Relaxed structures from a DFT study of Au on Zn's site in ZnO (P63mc)

They can include metastable forms, forms that only their symmetry keeps from distorting, and reference structures, such as a clean host or a free molecule. Many lattices were held, and may come from another functional. Learned potentials proposed many of the starting structures, and made any amorphous part.

A supercell with the defect (1 Au, 70 O and 69 Zn atoms, net moment 1 μB), relaxed in HSE06:
140
Lattice="0 11.2078 -5.2115 8.0885 -8.4059 -5.2115 -8.0885 -8.4059 -5.2115" pbc="T T T"
O 0.012 -9.342 -13.664
O -0.024 -3.715 -13.622
Zn 0.029 -7.459 -13.104
Zn -1.632 -4.68 -13.02
Zn 1.614 -4.634 -13.034
Zn -3.236 -1.884 -13.024
Zn -0.005 -1.843 -13.01
Zn 3.243 -1.843 -13.016
O -1.625 -10.244 -11.059
O -3.235 -7.468 -11.054
O 0.019 -7.469 -11.103
O 3.242 -7.477 -11.06
O 1.624 -4.663 -11.056
O -3.194 -1.939 -11.05
O -4.644 0.682 -11.066
O -1.571 0.921 -11.057
O 1.63 0.932 -11.057
O -0.04 -13.007 -11.047
O 1.621 -10.269 -11.044
O -1.601 -4.695 -11.046
O 0.012 -1.867 -11.038
O 3.243 -1.862 -11.043
O 4.841 0.943 -11.048
Au -6.017 2.127 -10.643
Zn -0.151 -14.844 -10.368
Zn -1.658 -12.097 -10.418
Zn 1.606 -12.135 -10.418
Zn 0.005 -9.325 -10.444
Zn -1.595 -6.564 -10.44
Zn 1.624 -6.537 -10.449
Zn -3.221 -3.792 -10.417
Zn 0.003 -3.737 -10.428
Zn 3.24 -3.729 -10.425
Zn -4.842 -1.115 -10.373
Zn -1.617 -0.946 -10.424
Zn 1.628 -0.929 -10.418
Zn 4.869 -0.923 -10.429
Zn -3.157 1.861 -10.411
Zn 0.029 1.868 -10.421
Zn 3.239 1.872 -10.421
Zn 6.495 1.867 -10.44
O 0.005 -9.337 -8.461
O -1.619 -6.551 -8.457
O 1.611 -6.54 -8.466
O 6.478 1.872 -8.452
O -1.624 4.671 -8.451
O 1.609 4.659 -8.451
O -1.631 -12.136 -8.439
O 1.616 -12.139 -8.44
O -3.234 -9.344 -8.444
O 3.242 -9.338 -8.449
O -4.858 -6.536 -8.438
O 4.841 -6.532 -8.45
O -3.232 -3.751 -8.441
O -6.479 -3.747 -8.44
O -0.003 -3.738 -8.448
O 3.232 -3.73 -8.445
O 6.46 -3.726 -8.447
O -4.846 -0.966 -8.416
O -1.614 -0.941 -8.445
O 1.621 -0.932 -8.438
O 4.853 -0.928 -8.446
O -6.414 1.9 -8.444
O -3.215 1.866 -8.445
O 0.009 1.864 -8.444
O 3.235 1.867 -8.44
O -4.847 4.694 -8.438
O 4.843 4.659 -8.446
Zn -4.828 -10.325 -7.855
Zn -1.606 -10.267 -7.822
Zn 1.624 -10.266 -7.825
Zn 4.866 -10.262 -7.809
Zn -3.239 -7.474 -7.825
Zn 0.003 -7.474 -7.825
Zn 3.227 -7.471 -7.828
Zn -4.856 -4.664 -7.813
Zn -1.613 -4.685 -7.825
Zn 1.616 -4.675 -7.836
Zn 4.849 -4.667 -7.823
Zn -6.481 -1.88 -7.806
Zn -3.216 -1.887 -7.806
Zn 0.007 -1.872 -7.82
Zn 3.241 -1.864 -7.817
Zn 6.476 -1.854 -7.83
Zn -4.823 0.911 -7.825
Zn -1.602 0.924 -7.818
Zn 1.625 0.932 -7.809
Zn 4.863 0.94 -7.828
Zn -3.239 3.736 -7.817
Zn -0.01 3.734 -7.824
Zn 3.224 3.732 -7.814
Zn -1.609 6.542 -7.811
Zn 1.607 6.526 -7.819
O 1.608 -4.677 -5.858
O -0.087 9.287 -5.888
O -3.246 -7.475 -5.842
O -0.011 -7.476 -5.846
O 3.209 -7.472 -5.849
O 6.423 -7.459 -5.84
O -6.587 -7.17 -5.848
O -1.62 -4.673 -5.847
O 4.843 -4.667 -5.843
O -4.842 -4.623 -5.838
O -3.224 -1.861 -5.835
O 0.008 -1.867 -5.838
O 3.231 -1.869 -5.831
O -1.623 0.932 -5.846
O 1.614 0.929 -5.825
O -3.241 3.731 -5.842
O -0.017 3.723 -5.848
O 3.229 3.723 -5.835
O -1.62 6.522 -5.839
O 1.606 6.49 -5.843
Zn -4.824 -6.466 -5.193
Zn -1.618 -6.535 -5.215
Zn 1.601 -6.537 -5.216
Zn 4.811 -6.534 -5.212
Zn -3.217 -3.718 -5.201
Zn -0.002 -3.739 -5.224
Zn 3.22 -3.746 -5.232
Zn -4.847 -0.936 -5.215
Zn -1.609 -0.93 -5.213
Zn 1.618 -0.936 -5.2
Zn 4.847 -0.923 -5.218
Zn -3.237 1.867 -5.215
Zn -0.014 1.865 -5.223
Zn 3.237 1.86 -5.211
Zn 1.597 4.634 -5.206
Zn -1.625 4.668 -5.213
Zn 0.01 7.489 -5.229
O 3.232 -3.771 -3.254
O 0.006 -3.744 -3.254
O -3.225 -3.726 -3.227
O -1.615 -0.921 -3.246
O 1.64 -0.923 -3.203
O -0.032 1.885 -3.247
Zn -0.006 -1.875 -2.598
Zn -1.635 0.936 -2.604
Zn 1.584 0.978 -2.637
Zn -0.02 3.747 -2.597
